Relaxed structures: P42/mnm CoF2(101) on P-3m1 CaMg2Bi2(0001)

3 cells of CoF2(101) on 4 of CaMg2Bi2(0001), with [010] along [11-20]; the film is strained by +2.2% and −2.7% in the plane and +0.3% along its normal. The learned potential PET-MAD placed the film on the substrate, for up to three pairs of terminations. DFT then relaxed up to 6 Å on each side of the interface, with the rest of the substrate held and the rest of the film rigid, and the same atoms of each slab alone.

The interface (24 Bi, 12 Ca, 42 Co, 84 F and 24 Mg atoms), relaxed in r2SCAN+rVV10:
186
Lattice="4.7341 0 0 0 16.3994 0 0 0 53.76" pbc="T T F"
Mg 2.366 1.37 7.047
Mg 4.733 5.47 7.047
Mg 2.366 9.57 7.047
Mg 4.733 13.67 7.047
Bi 0.001 2.736 7.666
Bi 2.368 6.836 7.666
Bi 0.001 10.936 7.666
Bi 2.368 15.035 7.666
Ca 0.005 0.002 9.635
Ca 2.372 4.101 9.635
Ca 0.005 8.201 9.635
Ca 2.372 12.301 9.635
Bi 2.367 1.367 11.494
Bi 0 5.466 11.494
Bi 2.367 9.566 11.494
Bi 0 13.666 11.494
Mg 0 2.733 12.487
Mg 2.367 6.833 12.487
Mg 0 10.933 12.487
Mg 2.367 15.033 12.487
Mg 2.367 1.367 14.457
Mg 0 5.466 14.457
Mg 2.367 9.566 14.457
Mg 0 13.666 14.457
Bi 0 2.733 15.45
Bi 2.367 6.833 15.45
Bi 0 10.933 15.45
Bi 2.367 15.033 15.45
Ca 0 0 17.297
Ca 2.367 4.1 17.297
Ca 0 8.2 17.297
Ca 2.367 12.3 17.297
Bi 2.367 1.367 19.145
Bi 0 5.466 19.145
Bi 2.367 9.566 19.145
Bi 0 13.666 19.145
Mg 0 2.733 20.138
Mg 2.367 6.833 20.138
Mg 0 10.933 20.138
Mg 2.367 15.033 20.138
Mg 2.367 1.367 22.107
Mg 0 5.466 22.107
Mg 2.367 9.566 22.107
Mg 0 13.666 22.107
Bi 4.728 2.744 23.116
Bi 2.387 6.835 23.105
Bi 4.729 10.922 23.111
Bi 2.383 15.033 23.109
Ca 0.085 0.012 24.977
Ca 2.315 4.128 24.99
Ca 0.105 8.165 24.972
Ca 2.332 12.3 24.951
Bi 4.502 13.648 26.836
Bi 2.652 1.378 26.867
Bi 2.693 9.514 26.922
Bi 4.401 5.598 26.95
Mg 0.358 10.889 27.51
Mg 0.278 2.85 27.641
Mg 1.922 15.174 27.931
Mg 2.036 6.828 28.047
F 2.249 13.709 29.227
F 0.703 11.108 29.399
Co 4.094 12.687 29.441
F 0.967 2.766 29.475
F 1.469 5.566 29.517
F 1.344 8.064 29.457
F 1.079 16.01 29.581
Co 2.328 9.793 29.918
Co 4.696 6.843 30.166
Co 0.01 1.185 30.32
Co 2.328 4.026 30.32
F 3.174 11.417 30.76
F 3.707 8.525 30.858
Co 2.134 14.757 30.869
F 3.982 14.011 31.009
F 3.259 0.144 31.071
F 3.651 2.827 31.075
F 3.49 5.607 31.103
F 1.418 9.919 31.896
F 1.386 13.052 31.942
F 1.036 1.802 31.997
F 0.917 7.157 32.01
F 1.394 4.461 32.055
F 1.104 15.64 32.246
Co 4.724 8.794 32.718
Co 2.356 11.487 32.714
Co 4.707 3.329 32.811
Co 2.379 6.07 32.806
Co 2.399 0.641 32.86
Co 4.705 14.155 32.905
F 3.822 10.402 33.536
F 3.308 7.679 33.601
F 3.389 2.155 33.692
F 3.753 4.903 33.66
F 3.351 12.996 33.665
F 3.65 15.742 33.711
F 1.427 0.746 34.637
F 0.919 3.478 34.637
F 1.427 6.213 34.637
F 0.919 8.945 34.637
F 1.427 11.679 34.637
F 0.919 14.411 34.637
Co 2.357 2.357 35.441
Co 4.724 5.091 35.441
Co 2.357 7.823 35.441
Co 4.724 10.557 35.441
Co 2.357 13.29 35.441
Co 4.724 16.024 35.441
F 3.795 1.235 36.246
F 3.289 3.966 36.246
F 3.795 6.702 36.246
F 3.289 9.433 36.246
F 3.795 12.168 36.246
F 3.289 14.899 36.246
F 1.427 2.497 37.265
F 0.919 5.229 37.266
F 1.427 7.963 37.265
F 0.919 10.695 37.266
F 1.427 13.43 37.265
F 0.919 16.162 37.266
Co 4.724 1.375 38.069
Co 2.357 4.107 38.069
Co 4.724 6.841 38.069
Co 2.357 9.574 38.069
Co 4.724 12.308 38.069
Co 2.357 15.04 38.069
F 3.289 0.25 38.875
F 3.795 2.986 38.875
F 3.289 5.717 38.875
F 3.795 8.452 38.875
F 3.289 11.183 38.875
F 3.795 13.919 38.875
F 0.919 1.513 39.895
F 1.427 4.247 39.894
F 0.919 6.979 39.895
F 1.427 9.714 39.894
F 0.919 12.446 39.895
F 1.427 15.18 39.894
Co 2.357 0.391 40.698
Co 4.724 3.125 40.698
Co 2.357 5.858 40.698
Co 4.724 8.592 40.698
Co 2.357 11.324 40.698
Co 4.724 14.058 40.698
F 3.289 2.001 41.504
F 3.795 4.736 41.504
F 3.289 7.467 41.504
F 3.795 10.203 41.504
F 3.289 12.934 41.504
F 3.795 15.669 41.504
F 1.453 0.467 42.537
F 0.893 3.2 42.538
F 1.453 5.933 42.537
F 0.893 8.666 42.538
F 1.453 11.4 42.537
F 0.893 14.133 42.538
Co 2.328 2.085 43.334
Co 0.019 4.82 43.336
Co 2.328 7.552 43.334
Co 0.019 10.286 43.336
Co 2.328 13.018 43.334
Co 0.019 15.753 43.336
F 3.838 1 44.037
F 3.245 3.731 44.035
F 3.838 6.466 44.037
F 3.245 9.197 44.035
F 3.838 11.933 44.037
F 3.245 14.663 44.035
F 1.463 2.196 45.227
F 0.891 4.93 45.226
F 1.463 7.663 45.227
F 0.891 10.396 45.226
F 1.463 13.129 45.227
F 0.891 15.863 45.226
Co 4.594 1.115 45.899
Co 2.494 3.85 45.896
Co 4.594 6.582 45.899
Co 2.494 9.316 45.896
Co 4.594 12.048 45.899
Co 2.494 14.783 45.896
F 3.835 2.684 46.684
F 3.25 5.417 46.685
F 3.835 8.15 46.684
F 3.25 10.883 46.685
F 3.835 13.617 46.684
F 3.25 16.349 46.685

The strained slab of P42/mnm CoF2(101) alone (42 Co and 84 F atoms), relaxed in r2SCAN+rVV10:
126
Lattice="4.7341 0 0 0 16.3994 0 0 0 30.24" pbc="T T F"
F 1.467 2.703 6.5
F 0.947 5.437 6.499
F 1.467 8.171 6.498
F 0.95 10.907 6.5
F 1.467 13.637 6.499
F 0.947 16.372 6.499
Co 0.134 1.527 7.273
Co 2.28 4.26 7.272
Co 0.135 6.993 7.27
Co 2.28 9.727 7.271
Co 0.134 12.461 7.272
Co 2.28 15.193 7.271
F 3.292 0.464 7.963
F 3.855 3.198 7.962
F 3.293 5.93 7.962
F 3.857 8.665 7.962
F 3.291 11.399 7.962
F 3.856 14.133 7.962
F 0.908 1.684 9.139
F 1.502 4.418 9.137
F 0.908 7.149 9.137
F 1.504 9.882 9.138
F 0.91 12.616 9.137
F 1.505 15.348 9.137
Co 2.409 0.599 9.855
Co 0.002 3.333 9.856
Co 2.409 6.066 9.855
Co 0.003 8.798 9.855
Co 2.41 11.531 9.856
Co 0.004 14.264 9.855
F 3.293 2.224 10.652
F 3.851 4.958 10.654
F 3.296 7.688 10.654
F 3.851 10.42 10.654
F 3.297 13.154 10.655
F 3.847 15.885 10.655
F 1.459 0.69 11.689
F 0.951 3.422 11.689
F 1.459 6.156 11.689
F 0.951 8.888 11.689
F 1.459 11.623 11.689
F 0.951 14.355 11.689
Co 2.389 2.3 12.493
Co 0.022 5.034 12.493
Co 2.389 7.767 12.493
Co 0.022 10.501 12.493
Co 2.389 13.233 12.493
Co 0.022 15.967 12.493
F 3.826 1.179 13.298
F 3.32 3.91 13.298
F 3.826 6.645 13.298
F 3.32 9.376 13.298
F 3.826 12.112 13.298
F 3.32 14.842 13.298
F 1.459 2.44 14.317
F 0.951 5.172 14.318
F 1.459 7.907 14.317
F 0.951 10.639 14.318
F 1.459 13.373 14.317
F 0.951 16.105 14.318
Co 0.022 1.318 15.121
Co 2.389 4.051 15.121
Co 0.022 6.785 15.121
Co 2.389 9.517 15.121
Co 0.022 12.251 15.121
Co 2.389 14.984 15.121
F 3.32 0.194 15.927
F 3.826 2.929 15.927
F 3.32 5.66 15.927
F 3.826 8.396 15.927
F 3.32 11.127 15.927
F 3.826 13.862 15.927
F 0.951 1.456 16.946
F 1.459 4.191 16.946
F 0.951 6.923 16.946
F 1.459 9.657 16.946
F 0.951 12.389 16.946
F 1.459 15.124 16.946
Co 0.022 3.069 17.75
Co 0.022 8.535 17.75
Co 0.022 14.002 17.75
Co 2.389 0.335 17.75
Co 2.389 5.801 17.75
Co 2.389 11.268 17.75
F 3.32 1.944 18.555
F 3.826 4.68 18.556
F 3.32 7.41 18.555
F 3.826 10.146 18.556
F 3.32 12.877 18.555
F 3.826 15.613 18.556
F 1.485 0.41 19.589
F 0.924 3.143 19.59
F 1.485 5.877 19.589
F 0.924 8.61 19.59
F 1.485 11.343 19.589
F 0.924 14.076 19.59
Co 2.359 2.029 20.386
Co 0.051 4.763 20.387
Co 2.359 7.495 20.386
Co 0.051 10.23 20.387
Co 2.359 12.962 20.386
Co 0.051 15.696 20.387
F 3.87 0.943 21.089
F 3.277 3.674 21.087
F 3.87 6.41 21.089
F 3.277 9.14 21.087
F 3.87 11.876 21.089
F 3.277 14.607 21.087
F 1.495 2.14 22.279
F 0.923 4.873 22.278
F 1.495 7.606 22.279
F 0.923 10.34 22.278
F 1.495 13.073 22.279
F 0.923 15.806 22.278
Co 2.526 3.793 22.948
Co 2.526 9.259 22.948
Co 2.526 14.726 22.948
Co 4.626 1.059 22.951
Co 4.626 6.525 22.951
Co 4.626 11.991 22.951
F 3.867 2.627 23.736
F 3.282 5.36 23.737
F 3.867 8.094 23.736
F 3.282 10.827 23.737
F 3.867 13.56 23.736
F 3.282 16.293 23.737
